Relaxed structures: P-3m1 BaMg2As2(0001) on F-43m CdTe(111)B

4 cells of BaMg2As2(0001) on 4 of CdTe(111)B, with [2-1-10] along [10-1]; the film is strained by +3.3% and +3.3% in the plane and −1.8% along its normal. The learned potential PET-MAD placed the film on the substrate, for up to three pairs of terminations. DFT then relaxed up to 6 Å on each side of the interface, with the rest of the substrate held and the rest of the film rigid, and the same atoms of each slab alone.

The interface (24 As, 12 Ba, 24 Cd, 24 Mg and 24 Te atoms), relaxed in r2SCAN+rVV10:
108
Lattice="9.2304 0 0 4.6152 7.9938 0 0 0 56" pbc="T T F"
Te 2.317 1.34 6.812
Te 6.928 1.641 6.787
Cd 11.536 4.221 6.764
Te 4.873 5.19 6.782
Te 8.969 5.186 6.778
Cd 9.428 7.893 6.763
Cd 13.668 7.9 6.763
Cd 6.924 1.347 9.61
Cd 4.63 5.322 9.607
Cd 9.219 5.322 9.604
Cd 2.31 1.333 9.657
Te 4.615 2.665 10.579
Te 9.23 2.665 10.579
Te 6.923 6.662 10.579
Te 11.538 6.662 10.579
Cd 4.615 2.665 13.405
Cd 9.23 2.665 13.405
Cd 6.923 6.662 13.405
Cd 11.538 6.662 13.405
Te 0 0 14.347
Te 4.615 0 14.347
Te 2.308 3.997 14.347
Te 6.923 3.997 14.347
Cd 0 0 17.174
Cd 4.615 0 17.174
Cd 2.308 3.997 17.174
Cd 6.923 3.997 17.174
Te 2.308 1.332 18.116
Te 6.923 1.332 18.116
Te 4.615 5.329 18.116
Te 9.23 5.329 18.116
Cd 2.308 1.332 20.942
Cd 6.923 1.332 20.942
Cd 4.615 5.329 20.942
Cd 9.23 5.329 20.942
Te 4.613 2.663 21.878
Te 9.227 2.667 21.867
Te 6.923 6.658 21.867
Te 11.531 6.658 21.868
Cd 4.612 2.666 24.697
Cd 9.226 2.658 24.689
Cd 6.916 6.662 24.689
Cd 11.524 6.656 24.691
Te 13.832 7.986 25.58
Te 6.927 4 25.678
Te 11.523 3.993 25.673
Te 9.219 7.986 25.673
Cd 9.203 5.313 28.031
Mg 13.823 7.98 28.352
Mg 4.592 0.219 28.518
Mg 2.485 3.866 28.518
Mg 6.697 3.866 28.524
As 9.209 2.739 29.269
As 6.976 6.605 29.268
As 11.435 6.601 29.258
As 4.592 2.65 29.507
Ba 2.266 1.307 31.402
Ba 6.906 1.307 31.41
Ba 4.585 5.325 31.41
Ba 9.2 5.311 31.508
As 6.894 3.979 33.491
As 11.509 3.979 33.491
As 9.201 7.976 33.491
As 13.816 7.976 33.491
Mg 4.586 2.647 34.276
Mg 9.202 2.647 34.276
Mg 6.894 6.644 34.276
Mg 11.509 6.644 34.276
Mg 6.894 3.979 36.162
Mg 11.509 3.979 36.162
Mg 9.201 7.976 36.162
Mg 13.817 7.976 36.162
As 4.586 2.646 36.948
As 9.201 2.646 36.948
As 6.893 6.643 36.948
As 11.509 6.643 36.948
Ba 2.278 1.314 39.016
Ba 6.894 1.314 39.016
Ba 4.586 5.311 39.016
Ba 9.201 5.311 39.016
As 6.894 3.979 41.083
As 11.509 3.979 41.083
As 9.201 7.976 41.083
As 13.816 7.976 41.083
Mg 4.586 2.647 41.868
Mg 9.202 2.647 41.868
Mg 6.894 6.644 41.868
Mg 11.509 6.644 41.868
Mg 6.894 3.979 43.754
Mg 11.509 3.979 43.754
Mg 9.201 7.976 43.754
Mg 13.817 7.976 43.754
As 4.586 2.646 44.54
As 9.201 2.646 44.54
As 6.893 6.643 44.54
As 11.509 6.643 44.54
Ba 2.277 1.318 46.59
Ba 6.893 1.318 46.59
Ba 4.585 5.315 46.59
Ba 9.2 5.315 46.59
As 6.89 3.981 48.73
As 11.505 3.981 48.73
As 9.197 7.978 48.73
As 13.812 7.978 48.73
Mg 4.581 2.651 49.261
Mg 9.196 2.651 49.261
Mg 6.889 6.648 49.261
Mg 11.504 6.648 49.261

The strained slab of P-3m1 BaMg2As2(0001) alone (24 As, 12 Ba and 24 Mg atoms), relaxed in r2SCAN+rVV10:
60
Lattice="9.2304 0 0 4.6152 7.9938 0 0 0 33.6" pbc="T T F"
Mg 6.894 3.98 6.556
Mg 11.509 3.98 6.556
Mg 9.202 7.977 6.556
Mg 13.817 7.977 6.556
As 4.587 2.646 7.083
As 9.202 2.646 7.083
As 6.894 6.643 7.083
As 11.509 6.643 7.083
Ba 2.28 1.314 9.224
Ba 6.896 1.314 9.224
Ba 4.588 5.311 9.224
Ba 9.203 5.311 9.224
As 6.898 3.98 11.274
As 11.513 3.98 11.274
As 9.206 7.977 11.274
As 13.821 7.977 11.274
Mg 4.591 2.648 12.06
Mg 9.206 2.648 12.06
Mg 6.899 6.645 12.06
Mg 11.514 6.645 12.06
Mg 6.898 3.98 13.945
Mg 11.514 3.98 13.945
Mg 9.206 7.977 13.945
Mg 13.821 7.977 13.945
As 4.59 2.647 14.731
As 9.206 2.647 14.731
As 6.898 6.644 14.731
As 11.513 6.644 14.731
Ba 2.283 1.315 16.799
Ba 6.898 1.315 16.799
Ba 4.59 5.312 16.799
Ba 9.206 5.312 16.799
As 6.898 3.98 18.866
As 11.513 3.98 18.866
As 9.206 7.977 18.866
As 13.821 7.977 18.866
Mg 4.591 2.648 19.651
Mg 9.206 2.648 19.651
Mg 6.899 6.645 19.651
Mg 11.514 6.645 19.651
Mg 6.898 3.98 21.537
Mg 11.514 3.98 21.537
Mg 9.206 7.977 21.537
Mg 13.821 7.977 21.537
As 4.59 2.647 22.323
As 9.206 2.647 22.323
As 6.898 6.644 22.323
As 11.513 6.644 22.323
Ba 2.282 1.319 24.373
Ba 6.897 1.319 24.373
Ba 4.59 5.316 24.373
Ba 9.205 5.316 24.373
As 6.894 3.982 26.513
As 11.509 3.982 26.513
As 9.202 7.979 26.513
As 13.817 7.979 26.513
Mg 4.586 2.652 27.044
Mg 9.201 2.652 27.044
Mg 6.893 6.649 27.044
Mg 11.508 6.649 27.044

The interface (24 As, 12 Ba, 24 Cd, 24 Mg and 24 Te atoms), relaxed in r2SCAN+rVV10:
108
Lattice="9.2304 0 0 4.6152 7.9938 0 0 0 60.48" pbc="T T F"
Te 2.315 3.997 7.511
Cd 2.31 1.56 9.199
Cd 4.422 5.212 9.206
Cd 9.438 5.221 9.207
Te 6.926 6.665 9.863
Cd 6.931 1.343 10.315
Te 4.593 2.676 10.525
Te 9.264 2.684 10.523
Te 11.545 6.642 10.522
Cd 4.615 2.665 13.295
Cd 9.23 2.665 13.295
Cd 6.923 6.662 13.295
Cd 11.538 6.662 13.295
Te 0 0 14.237
Te 4.615 0 14.237
Te 2.308 3.997 14.237
Te 6.923 3.997 14.237
Cd 0 0 17.063
Cd 4.615 0 17.063
Cd 2.308 3.997 17.063
Cd 6.923 3.997 17.063
Te 2.308 1.332 18.005
Te 6.923 1.332 18.005
Te 4.615 5.329 18.005
Te 9.23 5.329 18.005
Cd 2.308 1.332 20.831
Cd 6.923 1.332 20.831
Cd 4.615 5.329 20.831
Cd 9.23 5.329 20.831
Te 4.615 2.665 21.773
Te 9.23 2.665 21.773
Te 6.923 6.662 21.773
Te 11.538 6.662 21.773
Cd 4.62 2.67 24.594
Cd 9.224 2.668 24.594
Cd 6.924 6.656 24.593
Cd 11.542 6.667 24.598
Te 6.92 3.997 25.491
Te 0.016 0.01 25.565
Te 4.598 0.009 25.56
Te 2.304 3.982 25.559
Cd 6.905 3.986 28.293
Cd 11.522 4.477 28.343
Cd 9.644 7.746 28.343
Cd 13.416 7.74 28.348
Te 6.913 1.42 29.468
Te 4.681 5.267 29.468
Te 9.13 5.277 29.457
Mg 6.923 1.304 32.394
Mg 4.588 5.349 32.393
Mg 9.254 5.346 32.389
Mg 2.303 1.333 32.468
As 4.603 2.661 32.96
As 9.239 2.661 32.968
As 6.921 6.676 32.967
As 11.536 6.664 33.046
Ba 4.624 -0.001 35.111
Ba 9.225 0 35.112
Ba 6.926 4.002 35.081
Ba 11.54 4.01 35.111
As 2.311 1.337 37.173
As 6.926 1.337 37.173
As 4.618 5.334 37.173
As 9.234 5.334 37.173
Mg 4.619 2.67 37.959
Mg 9.234 2.67 37.959
Mg 6.927 6.666 37.959
Mg 11.542 6.666 37.959
Mg 2.311 1.338 39.844
Mg 6.926 1.338 39.844
Mg 4.619 5.335 39.844
Mg 9.234 5.335 39.844
As 4.618 2.67 40.63
As 9.233 2.67 40.63
As 6.926 6.667 40.63
As 11.541 6.667 40.63
Ba 0.003 0.005 42.698
Ba 4.618 0.005 42.698
Ba 2.311 4.002 42.698
Ba 6.926 4.002 42.698
As 2.311 1.337 44.765
As 6.926 1.337 44.765
As 4.618 5.334 44.765
As 9.234 5.334 44.765
Mg 4.619 2.67 45.55
Mg 9.234 2.67 45.55
Mg 6.927 6.666 45.55
Mg 11.542 6.666 45.55
Mg 2.311 1.338 47.436
Mg 6.926 1.338 47.436
Mg 4.619 5.335 47.436
Mg 9.234 5.335 47.436
As 4.618 2.67 48.222
As 9.233 2.67 48.222
As 6.926 6.667 48.222
As 11.541 6.667 48.222
Ba 0.002 0.002 50.272
Ba 4.618 0.002 50.272
Ba 2.31 3.999 50.272
Ba 6.925 3.999 50.272
As 2.307 1.335 52.412
As 6.922 1.335 52.412
As 4.614 5.332 52.412
As 9.23 5.332 52.412
Mg 4.614 2.666 52.943
Mg 9.229 2.666 52.943
Mg 6.921 6.662 52.943
Mg 11.536 6.662 52.943
